Relaxed structures: P3121 AlAsO4(0001) on P63/mmc WSe2(0001)

4 cells of AlAsO4(0001) on 9 of WSe2(0001), with [1-210] along [11-20]; the film is strained by −0.2% and −0.2% in the plane and +0.8% along its normal. The learned potential PET-MAD placed the film on the substrate, for up to three pairs of terminations. DFT then relaxed up to 6 Å on each side of the interface, with the rest of the substrate held and the rest of the film rigid, and the same atoms of each slab alone.

The interface (20 Al, 20 As, 80 O, 72 Se and 36 W atoms), relaxed in r2SCAN+rVV10:
228
Lattice="9.8979 0 0 -4.949 8.5719 0 0 0 57.6" pbc="T T F"
Se 1.656 0.946 7.044
Se 4.955 0.946 7.044
Se 8.255 0.946 7.044
Se 0.006 3.803 7.044
Se 3.306 3.803 7.044
Se 6.605 3.803 7.044
Se -1.643 6.66 7.044
Se 1.656 6.66 7.044
Se 4.955 6.66 7.044
W 0.004 1.898 8.707
W 3.303 1.898 8.707
W 6.602 1.898 8.707
W -1.646 4.755 8.707
W 1.653 4.755 8.707
W 4.953 4.755 8.707
W -3.296 7.613 8.707
W 0.004 7.613 8.707
W 3.303 7.613 8.707
Se 1.654 0.945 10.368
Se 4.953 0.945 10.368
Se 8.252 0.945 10.368
Se 0.004 3.802 10.368
Se 3.303 3.802 10.368
Se 6.603 3.802 10.368
Se -1.646 6.66 10.368
Se 1.653 6.66 10.368
Se 4.953 6.66 10.368
Se 0 1.905 13.684
Se 3.299 1.905 13.684
Se 6.599 1.905 13.684
Se -1.65 4.762 13.684
Se 1.65 4.762 13.684
Se 4.949 4.762 13.684
Se -3.299 7.619 13.684
Se 0 7.619 13.684
Se 3.299 7.619 13.684
W 1.65 0.952 15.35
W 4.949 0.952 15.35
W 8.248 0.952 15.35
W 0 3.81 15.35
W 3.299 3.81 15.35
W 6.599 3.81 15.35
W -1.65 6.667 15.35
W 1.65 6.667 15.35
W 4.949 6.667 15.35
Se 0 1.905 17.016
Se 3.299 1.905 17.016
Se 6.599 1.905 17.016
Se -1.65 4.762 17.016
Se 1.65 4.762 17.016
Se 4.949 4.762 17.016
Se -3.299 7.619 17.016
Se 0 7.619 17.016
Se 3.299 7.619 17.016
Se 1.65 0.952 20.226
Se 4.949 0.952 20.226
Se 8.248 0.952 20.226
Se 0 3.81 20.226
Se 3.299 3.81 20.226
Se 6.599 3.81 20.226
Se -1.65 6.667 20.226
Se 1.65 6.667 20.226
Se 4.949 6.667 20.226
W 0 1.905 21.892
W 3.299 1.905 21.892
W 6.599 1.905 21.892
W -1.65 4.762 21.892
W 1.65 4.762 21.892
W 4.949 4.762 21.892
W -3.299 7.619 21.892
W 0 7.619 21.892
W 3.299 7.619 21.892
Se 1.65 0.952 23.558
Se 4.949 0.952 23.558
Se 8.248 0.952 23.558
Se 0 3.81 23.558
Se 3.299 3.81 23.558
Se 6.599 3.81 23.558
Se -1.65 6.667 23.558
Se 1.65 6.667 23.558
Se 4.949 6.667 23.558
Se 0.012 1.872 26.816
Se 3.315 1.875 26.82
Se 6.603 1.876 26.833
Se -1.638 4.74 26.832
Se 1.658 4.746 26.814
Se 4.967 4.74 26.822
Se -3.278 7.587 26.833
Se 3.315 7.589 26.83
Se 0.013 7.593 26.861
W 1.662 0.927 28.489
W 4.954 0.939 28.511
W 8.264 0.925 28.49
W 0.024 3.775 28.483
W 3.302 3.789 28.474
W 6.609 3.782 28.494
W -1.644 6.635 28.515
W 1.68 6.629 28.507
W 4.968 6.642 28.497
Se 3.291 1.909 30.146
Se -1.615 4.713 30.144
Se 4.942 4.73 30.148
Se 0.016 1.873 30.153
Se 6.619 1.877 30.161
Se 1.665 4.721 30.167
Se -3.291 7.605 30.174
Se 0.031 7.584 30.172
Se 3.33 7.597 30.163
O 6.636 5.3 32.624
O 4.049 0.538 32.656
O -1.51 2.702 33.012
O 1.829 7.031 33.011
O 1.286 2.378 33.141
Al 0.176 7.657 33.088
O 5.525 2.723 33.291
Al 6.98 3.635 33.278
O -0.894 6.333 33.451
As 4.506 1.567 33.923
As -0.117 2.244 33.944
As -2.497 6.12 33.897
As 2.793 6.437 34.301
O 4.415 6.784 34.325
O 2.589 4.764 34.381
O 9.398 0.707 34.516
O 5.342 0.18 34.61
O -2.543 4.608 34.825
O -2.993 7.425 34.769
O 3.705 2.271 35.182
O -0.232 3.167 35.379
Al -4.537 8.126 35.473
O 2.07 7.009 35.722
Al 3.116 3.853 35.789
Al -1.419 4.11 36.155
Al 1.09 8.33 36.202
O 1.586 0.709 36.514
O 6.839 1.267 36.507
O -0.615 5.605 36.493
O 4.249 4.902 36.663
O 4.679 7.574 37.016
O 2.117 3.358 37.108
O 7.306 3.705 37.404
O -0.158 8.037 37.404
As 1.603 1.874 37.706
As 4.105 6.194 37.738
As 6.63 2.241 37.858
As -0.799 6.549 37.861
O 0.06 2.224 38.272
O 5.009 2.224 38.272
O -2.414 6.51 38.272
O 2.535 6.51 38.272
O 2.486 1.589 39.148
O 7.435 1.589 39.148
O 0.012 5.875 39.148
O 4.961 5.875 39.148
Al -0.81 1.708 39.693
Al 4.139 1.708 39.693
Al -3.284 5.994 39.693
Al 1.665 5.994 39.693
O 4.7 0.151 40.264
O 9.649 0.151 40.264
O 2.225 4.437 40.264
O 7.174 4.437 40.264
O -0.653 2.881 40.996
O 4.296 2.881 40.996
O -3.128 7.167 40.996
O 1.821 7.167 40.996
As -1.714 4.051 41.555
As 3.235 4.051 41.555
As -4.189 8.337 41.555
As 0.76 8.337 41.555
O 1.655 1.091 42.034
O 6.604 1.091 42.034
O -0.819 5.377 42.034
O 4.13 5.377 42.034
O 2.374 3.591 42.924
O 7.323 3.591 42.924
O -0.1 7.877 42.924
O 4.849 7.877 42.924
Al 1.645 2.1 43.459
Al 6.594 2.1 43.459
Al -0.83 6.386 43.459
Al 4.119 6.386 43.459
O 0.015 2.39 44.027
O 4.964 2.39 44.027
O -2.459 6.676 44.027
O 2.49 6.676 44.027
O 2.579 1.378 44.762
O 7.528 1.378 44.762
O 0.105 5.664 44.762
O 5.054 5.664 44.762
As -0.826 1.713 45.318
As 4.123 1.713 45.318
As -3.3 5.999 45.318
As 1.649 5.999 45.318
O 4.849 0.307 45.849
O 2.201 4.507 45.815
O 7.226 4.54 45.832
O -0.09 0.317 45.856
O 1.959 7.065 46.535
O -0.954 2.692 46.689
O 3.974 2.727 46.66
O -3.241 6.979 46.669
Al 0.731 8.089 47.16
Al 2.906 3.973 47.321
Al -4.258 8.234 47.251
Al -2.111 3.881 47.381
O -0.313 7.041 47.949
O 6.796 0.516 48.157
O 1.825 0.7 48.218
O 6.337 3.16 48.212
O 1.528 3.36 48.304
O 3.599 5.213 48.295
O 4.45 7.764 48.428
O -1.631 4.936 48.637
As 6.052 1.798 49.107
As 1.051 2.014 49.112
O 4.409 1.473 49.176
O -0.597 1.771 49.211
As -0.73 6.179 49.373
Al 8.185 0.291 49.492
As 4.13 6.303 49.467
Al 3.057 0.439 49.713
O -1.822 7.353 50.086
O 2.899 7.288 50.194
O 0.461 5.622 50.347
O 5.324 5.717 50.357
O 6.97 1.426 50.469
O 1.904 1.578 50.517

The strained slab of P3121 AlAsO4(0001) alone (20 Al, 20 As and 80 O atoms), relaxed in r2SCAN+rVV10:
120
Lattice="9.8979 0 0 -4.949 8.5719 0 0 0 32" pbc="T T F"
O -2.98 5.323 6.998
O 4.371 0.533 7.067
O -1.313 2.722 7.483
O 2.014 7.104 7.508
O 5.737 2.761 7.697
Al 7.192 3.675 7.708
Al 0.381 7.689 7.74
O 1.478 2.364 7.783
O -0.698 6.364 7.97
As 4.716 1.616 8.334
As -2.326 6.156 8.323
As 0.024 2.242 8.477
As 2.958 6.472 8.796
O 4.586 6.776 8.831
O 2.708 4.81 8.863
O -0.401 0.707 9.037
O 5.482 0.252 9.159
O -2.847 7.47 9.167
O -2.424 4.659 9.272
O 3.877 2.323 9.562
O -0.169 3.162 9.907
Al -4.387 8.13 9.948
Al 3.245 3.858 10.235
O 2.203 7.052 10.201
Al -1.329 4.163 10.632
Al 1.256 8.378 10.734
O 1.732 0.693 11.011
O 7.008 1.311 11.014
O -0.496 5.645 10.972
O 4.364 4.898 11.154
O 2.256 3.337 11.549
O 4.829 7.566 11.491
O 7.41 3.767 11.899
O -0.007 8.064 11.912
As 1.737 1.875 12.188
As 4.242 6.197 12.221
As 6.771 2.287 12.357
As -0.659 6.576 12.351
O 0.2 2.247 12.76
O 5.149 2.247 12.76
O -2.274 6.533 12.76
O 2.675 6.533 12.76
O 2.626 1.612 13.637
O 7.575 1.612 13.637
O 0.152 5.898 13.637
O 5.101 5.898 13.637
Al -0.67 1.731 14.182
Al 4.279 1.731 14.182
Al -3.144 6.017 14.182
Al 1.805 6.017 14.182
O 4.84 0.174 14.753
O 9.789 0.174 14.753
O 2.365 4.46 14.753
O 7.314 4.46 14.753
O -0.513 2.904 15.484
O 4.436 2.904 15.484
O -2.988 7.19 15.484
O 1.961 7.19 15.484
As -1.574 4.074 16.044
As 3.375 4.074 16.044
As -4.049 8.36 16.044
As 0.9 8.36 16.044
O 1.795 1.115 16.522
O 6.744 1.115 16.522
O -0.679 5.4 16.522
O 4.27 5.4 16.522
O 2.514 3.614 17.412
O 7.463 3.614 17.412
O 0.04 7.9 17.412
O 4.989 7.9 17.412
Al 1.785 2.123 17.947
Al 6.734 2.123 17.947
Al -0.69 6.409 17.947
Al 4.259 6.409 17.947
O 0.155 2.413 18.515
O 5.104 2.413 18.515
O -2.319 6.699 18.515
O 2.63 6.699 18.515
O 2.719 1.401 19.251
O 7.668 1.401 19.251
O 0.245 5.687 19.251
O 5.194 5.687 19.251
As -0.686 1.736 19.807
As 4.263 1.736 19.807
As -3.16 6.022 19.807
As 1.789 6.022 19.807
O 0.049 0.34 20.345
O 4.989 0.33 20.337
O 2.341 4.53 20.303
O -2.532 4.563 20.32
O 2.099 7.088 21.023
O 4.114 2.75 21.148
O -0.814 2.715 21.177
O -3.101 7.002 21.158
Al 0.871 8.113 21.648
Al -4.118 8.257 21.74
Al 3.046 3.996 21.809
Al -1.971 3.904 21.87
O -0.173 7.064 22.437
O 6.936 0.54 22.645
O 1.965 0.723 22.706
O 6.477 3.183 22.701
O 1.668 3.383 22.793
O 3.739 5.237 22.784
O 4.59 7.787 22.917
O -1.491 4.959 23.126
As 6.191 1.821 23.596
As 1.191 2.038 23.601
O 4.549 1.496 23.665
O -0.457 1.794 23.7
As -0.59 6.202 23.861
Al 8.325 0.314 23.981
As 4.27 6.326 23.956
Al 3.197 0.462 24.202
O -1.682 7.376 24.575
O 3.039 7.311 24.682
O 0.601 5.645 24.835
O 5.464 5.74 24.845
O 7.109 1.449 24.958
O 2.044 1.601 25.006
